Relaxed structures: amorphous C31N28Si24H17 at 2.138 g/cm³

A learned potential made each cell by melting and quenching, and DFT then relaxed it at 0 K.

A cell of the glass, at a fixed density (C35H19N31Si27), relaxed in r2SCAN+rVV10:
112
Lattice="10.8224 0 0 0 10.8224 0 0 0 10.8224" pbc="T T T"
N 9.943 1.741 0.038
Si 8.345 2.479 0.126
Si 8.884 5.129 0.109
N 2.498 5.574 0.178
C 4.55 9.223 0.175
C 1.298 10.717 0.211
Si 6.769 0.822 0.316
C 2.312 9.764 0.304
C 4.384 2.433 0.426
Si 0.889 4.955 0.74
N 5.416 5.401 0.655
C 8.81 6.716 1.089
N 8.402 3.874 1.261
Si 3.802 5.782 1.305
H 8.095 9.256 1.334
H 4.338 0.087 1.436
C 7.528 7.264 1.427
C 1.143 0.471 1.544
N 1.113 3.394 1.522
C 7.213 8.616 1.463
Si 10.818 1.943 1.599
C 4.286 9.819 1.565
C 9.901 7.112 1.795
C 2.764 9.62 1.755
N 6.759 0.242 1.935
C 4.255 2.779 1.857
Si 6.197 6.126 2.044
C 0.324 6.319 1.95
H 1.158 7.015 2.095
H 2.556 8.619 2.158
N 4.721 6.928 2.443
H 9.808 7.976 2.462
Si 5.908 9.646 2.475
C 1.94 10.641 2.49
C 5.369 2.792 2.581
Si 2.541 3.439 2.577
N 2.993 5.139 2.722
N 9.63 1.703 2.751
H 0.239 5.825 2.936
Si 8.017 3.859 3.036
C 6.534 2.653 3.152
N 7.102 5.406 3.377
Si 7.032 0.899 3.521
Si 3.745 6.307 3.714
C 1.95 0.111 3.879
N 2.169 2.91 4.121
N 6.171 10.204 4.156
Si 9.551 1.98 4.375
N 9.118 3.689 4.422
N 2.941 7.639 4.441
N 8.094 1.102 4.861
H 0.926 5.906 5.006
Si 7.291 6.01 4.996
Si 1.638 1.495 5.119
C 2.318 10.578 5.149
C 4.543 5.686 5.216
C 3.584 8.311 5.333
Si 2.16 3.953 5.5
N 0.725 5.021 5.473
C 5.576 6.695 5.54
N 10.716 1.631 5.58
C 5.094 8.006 5.668
Si 6.231 9.485 5.695
Si 9.818 4.65 5.754
C 3.78 4.838 5.932
N 8.645 5.924 5.88
C 2.72 9.385 5.93
Si 7.579 1.095 6.479
N 2.18 2.543 6.482
H 0.368 10.362 6.798
N 7.102 10.227 6.941
H 4.073 4.616 6.96
C 2.009 8.993 7.033
Si 10.303 2.027 7.243
H 5.332 2.237 7.214
H 0.265 6.689 7.18
C 6.416 2.29 7.315
N 10.082 3.768 7.331
C 0.782 9.608 7.459
N 8.855 1.098 7.616
H 2.314 8.084 7.553
Si 2.075 2.448 8.15
N 0.127 6.373 8.127
H 4.291 6.018 8.218
C 6.932 2.855 8.398
N 0.618 1.541 8.462
Si 8.319 10.545 8.52
N 1.791 4.13 8.638
Si 0.159 4.73 8.56
H 8.014 5.368 8.589
H 10.32 6.984 8.623
C 0.144 9.311 8.615
H 4.917 0.289 8.835
H 7.175 7.445 8.823
N 4.475 5.401 9.004
C 3.557 2.023 9.158
H 3.276 9.02 9.236
N 9.867 10.048 9.183
H 0.575 8.573 9.288
C 4.536 1.098 9.437
C 7.55 3.404 9.423
C 7.622 4.941 9.529
N 6.412 7.459 9.5
Si 3.065 4.596 9.689
Si 0.019 0.646 9.829
Si 5.934 5.758 9.857
N 7.138 10.357 9.89
C 3.556 2.937 10.271
N 10.484 4.854 10.288
C 3.37 9.247 10.292
Si 6.285 8.893 10.42
N 5.1 1.341 10.687

A cell of the glass, at a fixed density (C35H20N32Si27), relaxed in r2SCAN+rVV10:
114
Lattice="10.8555 0 0 0 10.8555 0 0 0 10.8555" pbc="T T T"
C 0.601 9.185 0.119
H 8.501 0.096 0.216
H 1.173 0.748 0.32
C 10.109 9.549 0.335
N 5.919 5.191 0.406
H 1.702 5.92 0.354
Si 3.047 3.961 0.556
C 2.764 5.83 0.612
Si 4.555 1.174 0.735
Si 5.351 9.335 0.727
H 8.85 3.704 0.801
C 3.438 6.97 0.886
C 2.774 8.293 0.93
C 3.523 9.445 0.938
C 1.288 8.37 1.02
N 1.531 3.542 1.083
N 5.892 0.059 1.218
C 1.849 0.645 1.169
C 3.144 10.844 1.212
N 4.443 2.837 1.332
Si 5.151 6.445 1.398
C 9.445 8.941 1.42
H 8.43 9.29 1.585
Si 5.726 3.938 1.736
N 6.01 7.983 1.732
C 8.736 3.545 1.888
C 0.578 7.756 2.071
C 7.365 2.946 2.19
N 1.642 1.251 2.313
H 8.885 4.554 2.311
C 10.054 8.04 2.297
C 9.771 2.576 2.405
Si 0.802 2.839 2.4
N 5.074 5.331 2.715
C 7.593 1.707 2.789
Si 6.287 0.287 2.894
C 9.106 1.507 2.972
Si 2.99 0.369 3.204
Si 6.842 8.179 3.186
H 2.473 9.892 3.544
N 4.787 0.283 3.647
Si 1.181 6.931 3.588
N 7.13 9.75 3.687
C 9.665 0.345 3.771
N 7.67 6.943 3.986
Si 9.41 7.381 4.009
N 0.041 0.061 4.099
N 1.069 3.491 4.076
N 10.519 6.022 4.057
H 7.326 3.708 4.218
Si 4.151 5.486 4.183
N 2.59 6.176 4.253
N 2.864 1.337 4.704
N 3.933 3.859 4.736
Si 8.473 10.183 4.761
Si 2.483 2.94 4.867
N 6.735 4.208 4.865
N 1.289 8.117 4.89
H 9.256 2.828 5.035
Si 10.846 4.554 5.023
N 9.486 8.797 5.118
Si 0.32 9.49 5.242
Si 4.338 0.621 5.271
Si 6.907 5.909 5.255
N 5.209 6.342 5.373
Si 5.373 3.438 5.603
N 9.508 3.613 5.626
Si 1.971 6.805 5.846
H 4.066 9.001 5.914
N 8.124 0.559 5.986
N 5.464 1.752 5.952
H 9.045 0.923 6.248
C 3.802 10.008 6.256
C 0.699 5.557 6.453
C 2.461 2.843 6.806
C 7.889 5.858 6.786
C 1.097 10.088 6.848
Si 6.85 1.336 6.912
Si 8.488 4.103 6.992
C 2.492 10.169 7.02
N 5.196 4.305 7.104
Si 4.746 5.996 7.055
N 3.178 6.708 7.068
C 10.711 5.511 7.5
N 7.22 2.955 7.59
N 3.053 2.48 7.747
C 8.446 6.671 7.774
C 3.625 10.258 7.773
H 10.098 9.82 7.897
C 0.156 10.426 7.88
N 6.405 0.123 8.018
H 2.77 6.749 8.001
C 5.911 3.565 8.174
C 9.807 4.605 8.209
H 7.207 10.399 8.247
C 9.72 6.14 8.431
C 7.865 7.842 8.365
H 0.898 1.399 8.675
N 5.321 6.392 8.694
C 0.16 0.606 8.774
H 8.535 8.573 8.824
Si 4.414 2.588 8.94
Si 4.983 10.574 8.891
H 10.28 4.004 8.985
Si 6.224 7.828 8.958
H 10.013 6.576 9.384
Si 5.386 4.889 9.63
C 9.934 0.768 9.714
H 9.422 1.735 9.712
N 3.89 3.95 9.821
N 4.595 1.155 9.853
N 5.608 9.154 9.867
H 1.146 9.599 10.133
C 9.44 10.693 10.58

A cell of the glass, at a fixed density (C36H19N33Si28), relaxed in r2SCAN+rVV10:
116
Lattice="10.9709 0 0 0 10.9709 0 0 0 10.9709" pbc="T T T"
Si 5.471 1.646 0.054
C 5.249 3.514 0.233
H 7.704 4.367 0.499
N 0.883 0.605 0.696
C 10.169 4.191 0.702
N 3.932 8.827 0.741
Si 8.093 0.248 0.797
N 9.225 1.431 0.766
C 10.723 6.824 0.909
Si 2.458 1.131 1.046
C 9.955 5.532 1.052
H 4.5 5.254 1.177
Si 0.245 10.055 1.246
N 6.435 0.731 1.31
H 9.679 3.505 1.393
C 7.604 4.956 1.414
C 5.123 4.387 1.48
C 8.732 5.71 1.783
N 2.556 2.606 1.898
N 1.381 8.937 1.999
C 6.383 4.997 2.063
Si 3.066 9.261 2.143
N 3.228 0.06 2.297
C 8.472 10.239 2.34
Si 0.572 7.439 2.446
C 9.863 10.208 2.584
C 6.336 0.246 2.786
H 0.185 1.437 2.912
H 0.332 3.385 2.904
C 2.413 3.423 2.879
Si 4.576 0.795 2.959
H 8.512 2.474 2.97
Si 4.206 3.925 3.056
C 7.339 10.153 3.154
N 1.54 6.346 3.389
Si 8.846 6.468 3.432
N 3.666 8.367 3.472
N 4.963 2.337 3.611
N 10.177 7.524 3.614
C 1.099 3.574 3.681
Si 6.134 5.828 3.698
N 8.012 2.624 3.848
N 4.379 5.553 3.797
C 10.535 10.154 3.843
C 0.66 1.264 3.881
N 7.255 7.19 3.862
Si 3.126 6.74 3.99
Si 6.615 1.698 4.106
N 9.548 5.069 4.308
Si 0.417 5.218 4.318
C 0.607 10.895 4.325
Si 7.185 8.82 4.483
C 1.096 2.342 4.578
Si 8.408 3.915 4.945
Si 10.205 8.694 4.873
Si 4.01 8.771 5.14
C 6.784 4.799 5.15
N 5.686 9.24 5.296
N 3.153 7.316 5.642
N 8.603 8.93 5.563
N 6.658 1.102 5.749
N 0.641 8.669 5.92
Si 1.438 10.223 5.86
N 3.194 10.052 6.013
C 0.616 5.788 6.121
C 6.114 5.119 6.218
H 3.929 2.644 6.262
Si 1.489 2.156 6.419
Si 5.857 10.609 6.397
N 8.696 3.275 6.522
H 2.939 4.092 6.458
Si 1.651 7.339 6.534
C 3.063 3.052 6.792
N 9.178 0.533 6.924
Si 7.913 1.735 6.911
C 4.057 10.746 6.932
N 1.173 0.483 6.962
Si 8.594 9.856 7.036
N 10.875 5.284 7.051
C 5.365 5.54 7.182
N 0.193 2.599 7.454
Si 10.047 3.846 7.521
N 6.963 10.069 7.624
Si 10.673 0.969 7.723
H 3.286 3.08 7.862
C 4.614 6.09 8.038
H 10.253 8.402 8.02
C 3.974 0.364 8.177
N 1.737 7.491 8.209
N 9.552 9.106 8.23
H 4.936 0.831 8.366
C 7.056 2.096 8.581
H 7.01 3.177 8.766
C 3.936 6.667 9.037
C 2.583 7.176 9.127
H 2.113 0.295 9.329
C 9.894 4.144 9.334
Si 6.742 10.394 9.308
C 3.168 0.571 9.376
N 10.46 0.553 9.359
C 6.485 1.262 9.49
H 9.415 5.096 9.593
Si 9.701 9.994 9.678
H 4.544 6.893 9.916
N 5.484 9.435 9.956
H 2.298 7.402 10.163
H 9.631 7.401 10.181
N 8.112 10.215 10.309
C 10.457 3.511 10.424
C 3.659 1.049 10.584
H 4.327 3.653 10.622
H 6.037 3.937 10.561
Si 10.548 1.578 10.764
N 10.61 9.116 10.867
C 4.73 9.188 10.865
C 10.311 7.747 10.963

A cell of the glass, at a fixed density (C35H19N31Si27), relaxed in r2SCAN+rVV10:
112
Lattice="10.8224 0 0 0 10.8224 0 0 0 10.8224" pbc="T T T"
H 0.355 1.22 0.009
H 4.805 7.066 0.094
C 6.685 4.05 0.225
N 5.098 0.27 0.314
H 7.382 6.084 0.255
Si 2.769 4.017 0.443
N 6.738 8.434 0.498
C 10.462 1.058 0.826
N 3.789 5.384 0.77
C 0.793 7.404 0.755
N 3.561 2.563 0.929
C 7.639 9.068 0.863
Si 10.519 3.942 0.982
H 1.23 8.359 1.083
N 10.199 10.654 1.168
N 9.948 2.225 1.37
N 1.348 4.075 1.417
H 4.621 8.578 1.554
Si 8.974 9.778 1.927
N 9.764 5.174 1.975
Si 6.574 3.886 2.135
Si 10.559 6.772 2.097
C 3.833 8.522 2.302
Si 4.236 5.756 2.39
N 7.915 0.435 2.513
H 3.327 9.463 2.524
N 5.644 2.387 2.563
Si 3.91 2.678 2.626
N 9.42 8.138 2.614
Si 8.892 1.9 2.748
N 5.896 5.382 2.822
N 7.993 3.365 2.949
Si 6.34 0.868 2.985
C 3.517 7.39 2.958
Si 1.576 4.572 3.068
N 3.394 4.394 3.181
N 0.926 6.208 3.35
Si 9.16 4.532 3.505
C 0.958 3.151 4.128
Si 8.596 7.588 4.078
C 3.243 2.089 4.246
N 8.258 5.863 4.172
Si 6.555 6.225 4.233
Si 2.09 7.253 4.196
N 6.875 8.01 4.187
C 1.748 1.945 4.3
C 10.378 3.232 4.257
N 5.69 0.166 4.369
C 9.745 1.837 4.406
C 1.209 0.652 4.601
C 10.607 0.619 4.672
C 1.251 8.942 4.76
C 1.958 10.237 4.821
C 10.019 10.248 5.027
H 8.89 1.829 5.105
Si 3.487 3.787 5.12
C 10.717 9.006 5.069
Si 6.018 9.26 5.142
H 8.948 10.23 5.215
Si 4.676 1.448 5.255
H 10.408 6.897 5.439
C 9.859 7.845 5.406
C 2.813 6.082 5.486
N 5.15 3.189 5.595
N 4.45 8.64 5.586
N 5.662 5.932 5.699
Si 3.231 9.815 6.121
Si 4.33 6.99 6.201
H 9.388 7.978 6.386
N 6.945 9.375 6.53
C 4.155 0.502 6.706
N 2.461 3.627 6.72
Si 5.773 4.427 6.671
Si 1.864 5.202 6.677
H 8.136 0.105 7.22
C 7.829 9.87 7.308
H 6.792 7.324 7.493
N 2.482 9.09 7.539
H 0.565 6.69 7.772
H 1.579 9.495 7.767
C 4.065 1.071 7.877
N 8.504 4.461 7.949
C 7.276 4.813 7.855
N 0.874 5.733 7.922
N 4.321 7.117 7.898
N 4.628 4.422 7.991
Si 3.253 3.436 8.276
C 8.628 9.111 8.255
C 7.05 7.24 8.552
H 9.559 9.594 8.552
C 8.384 7.848 8.715
Si 3.372 8.278 8.784
C 3.887 1.823 8.928
Si 4.861 5.842 8.933
C 6.722 5.78 8.986
H 6.35 7.938 9.025
H 6.355 3.064 9.247
H 10.384 7.431 9.269
N 4.567 9.415 9.442
Si 9.029 5.178 9.491
C 9.379 7.061 9.46
N 2.344 4.104 9.599
Si 1.049 5.255 9.606
C 2.797 7.287 10.148
N 10.421 4.412 10.153
C 6.157 3.03 10.32
C 4.819 10.214 10.294
C 7.36 5.248 10.371
C 4.02 6.39 10.528
H 9.25 7.273 10.537
Si 4.726 1.879 10.627
C 1.523 6.771 10.622

A cell of the glass, at a fixed density (C35H20N32Si27), relaxed in r2SCAN+rVV10:
114
Lattice="10.8555 0 0 0 10.8555 0 0 0 10.8555" pbc="T T T"
N 9.726 8.079 0.04
N 1.568 4.649 0.096
Si 0.539 8.695 0.169
N 4.891 0.194 0.333
Si 10.325 0.662 0.285
C 4.007 4.677 0.33
N 6.8 8.775 0.337
C 6.455 4.582 0.377
H 8.597 4.53 0.553
Si 3.536 1.24 0.812
C 2.785 4.79 0.928
Si 8.503 9.003 0.936
C 7.648 4.475 1.081
C 5.234 4.641 1.052
N 3.88 8.652 1.135
Si 5.386 9.552 1.083
N 0.433 1.873 1.199
N 9.104 10.661 1.156
H 4.114 2.297 1.653
N 2.548 0.256 1.842
N 1.032 8.837 1.804
Si 2.619 9.424 2.163
C 2.776 4.96 2.391
H 0.708 8.087 2.409
C 7.624 4.259 2.451
C 5.205 4.548 2.472
Si 1.227 1.172 2.602
H 0.797 5.742 2.57
C 8.643 8.845 2.787
C 5.864 9.659 2.833
Si 9.095 10.664 2.898
H 8.556 4.109 2.985
C 1.686 5.427 3.113
C 6.407 4.228 3.158
C 3.977 4.708 3.161
H 8.747 6.76 3.203
C 10.692 0.367 3.634
H 2.981 2.576 3.646
C 8.842 7.784 3.568
N 7.805 0.8 3.843
C 2 2.198 3.908
C 2.956 9.201 3.961
N 6.124 9.524 3.983
H 3.92 7.3 4.073
H 1.354 3.006 4.248
C 7.808 1.978 4.318
H 0.452 7.214 4.376
C 6.314 3.84 4.543
C 1.69 5.519 4.52
C 3.951 4.6 4.606
H 9.11 7.889 4.613
C 3.573 8.19 4.596
H 2.666 10.049 4.591
H 2.114 1.509 4.756
C 10.667 0.376 4.96
C 7.5 3.02 5.043
C 0.591 6.356 5.042
Si 6.804 10.686 5.117
C 5.149 4.066 5.277
C 2.741 4.971 5.301
H 7.154 6.997 5.63
N 5.567 0.614 5.795
C 3.829 8.264 6.032
C 10.62 6.345 6.1
H 9.98 7.222 6.135
N 8.095 10.075 6.054
Si 9.601 0.188 6.39
H 3.669 9.265 6.469
N 7.468 7.149 6.582
N 4.188 7.263 6.723
Si 8.1 3.013 6.888
N 9.466 1.897 7.076
Si 5.19 3.742 7.149
Si 2.365 4.556 7.129
Si 7.953 8.723 7.133
N 0.705 3.98 7.336
Si 5.797 0.958 7.405
N 8.588 4.614 7.45
N 6.506 2.615 7.523
Si 10.312 5.194 7.495
N 3.502 3.334 7.593
C 10.296 9.909 7.714
Si 7.338 5.865 7.76
Si 0.106 2.461 7.921
N 5.669 5.271 7.894
N 1.395 1.305 8.006
C 9.58 8.764 8.013
Si 4.336 6.439 8.179
N 2.664 5.789 8.377
N 6.856 9.134 8.423
N 4.409 1.137 8.463
C 2.53 9.771 8.464
C 6.302 10.383 8.538
Si 2.972 1.977 8.586
Si 0.918 10.559 8.615
N 10.624 6.069 8.995
N 7.796 6.781 9.205
H 8.909 1.54 9.266
Si 9.484 7.376 9.323
C 3.468 9.492 9.268
Si 4.872 10.754 9.497
N 10.626 2.801 9.599
Si 1.416 5.959 9.665
N 4.852 7.277 9.653
Si 6.529 7.921 9.668
C 9.511 1.922 10.09
H 4.058 4.514 10.116
H 6.45 4.628 10.151
N 2.637 2.053 10.334
N 0.498 10.318 10.325
N 1.757 7.516 10.372
Si 3.441 8.056 10.431
H 8.823 2.475 10.743
Si 1.107 2.907 10.775

A cell of the glass, at a fixed density (C35H19N31Si27), relaxed in r2SCAN+rVV10:
112
Lattice="10.8224 0 0 0 10.8224 0 0 0 10.8224" pbc="T T T"
H 10.176 1.606 0.142
N 5.783 0.367 0.303
C 5.359 4.497 0.306
C 6.692 4.743 0.319
H 8.81 0.295 0.431
C 2.167 3.484 0.388
H 10.453 5.08 0.397
C 0.746 3.199 0.456
H 9.466 3.617 0.478
N 1.216 7.86 0.451
N 5.671 8.233 0.626
Si 4.325 7.159 0.717
C 7.352 5.967 0.78
Si 0.847 9.569 0.845
C 10.342 4.112 0.902
N 4.418 5.383 0.991
Si 8.734 9.746 1.007
Si 5.958 9.715 1.432
Si 3.105 4.431 1.695
N 10.254 9.53 1.829
C 7.98 6.215 1.953
Si 1.69 7.073 1.972
H 8.421 7.214 2.019
N 3.325 7.678 2.02
C 2.129 10.365 2.027
N 7.458 9.861 2.227
N 2.275 0.809 2.259
N 1.832 5.414 2.255
N 10.04 4.381 2.383
N 4.847 10.066 2.637
H 1.181 3.008 2.816
Si 3.375 9.203 2.806
N 3.541 3.335 3.038
Si 0.732 4.362 3.117
Si 8.703 5.105 3.202
N 7.494 3.78 3.433
N 0.771 7.525 3.38
Si 10.563 8.957 3.434
Si 2.767 1.768 3.584
C 6.429 3.396 3.685
Si 7.339 9.028 3.733
C 6.288 7.448 3.771
H 10.172 0.889 4.007
N 8.991 8.598 4.145
C 0.359 0.62 4.334
Si 4.681 3.152 4.322
C 0.808 10.165 4.347
Si 4.873 10.633 4.318
N 4.363 1.465 4.483
C 3.306 9.5 4.643
C 1.234 1.668 4.76
C 0.814 4.879 4.834
C 5.493 7.217 4.835
N 8.816 5.676 4.851
Si 1.066 6.713 4.927
N 6.34 9.945 4.994
C 2.023 9.995 5.177
H 3.706 8.692 5.262
Si 8.996 7.409 5.386
Si 4.251 6.079 5.543
C 0.538 2.585 5.623
N 4.66 4.315 5.586
N 2.614 6.663 5.741
C 1.018 3.984 5.828
H 8.808 0.569 5.872
N 10.682 7.394 5.964
Si 6.131 8.533 6.048
H 10.443 0.083 6.246
C 10.173 2.213 6.265
C 9.678 0.803 6.502
Si 8.635 4.878 6.458
N 7.674 7.831 6.501
C 1.96 10.103 6.57
C 9.247 3.187 6.933
N 6.99 5.117 7.038
H 8.298 2.665 7.123
C 1.701 4.227 7.166
Si 5.399 4.448 7.246
H 2.468 3.444 7.268
Si 2.441 5.936 7.34
H 4.328 9.385 7.361
N 4.311 5.99 7.46
N 5.099 8.727 7.472
N 9.222 6.045 7.72
Si 10.566 7.191 7.682
Si 7.563 6.622 7.762
C 1.981 9.985 7.801
C 9.269 0.48 7.975
H 9.6 3.432 7.953
H 1.014 4.038 8.003
H 8.215 0.703 8.182
C 9.556 9.904 8.189
C 9.942 8.757 8.282
N 5.169 3.264 8.35
N 1.356 6.836 8.378
Si 4.877 7.375 8.539
H 9.871 1.073 8.675
H 3.117 1.023 9.029
N 6.502 7.035 9.047
C 1.726 9.623 9.133
C 2.473 1.612 9.678
Si 1.993 7.83 9.688
N 3.695 7.394 9.848
Si 4.76 3.143 9.936
C 1.247 1.087 10.087
C 1.129 10.448 10.064
C 2.962 2.755 10.3
H 7.308 4.043 10.564
Si 7.096 7.559 10.629
C 5.505 1.401 10.655
N 8.308 8.64 10.697
C 0.367 1.953 10.773
